Relaxed crystal structures

InSbSe3 (R3m), relaxed in rev-vdW-DF2:
{"group": "R3m", "cell": {"a": 4.037, "c": 28.041}, "sites": [["Sb", "3a", 0, 0, 0], ["In", "3a", 0, 0, 0.2013], ["Se", "3a", 0, 0, 0.3886], ["Se", "3a", 0, 0, 0.5981], ["Se", "3a", 0, 0, 0.8196]]}
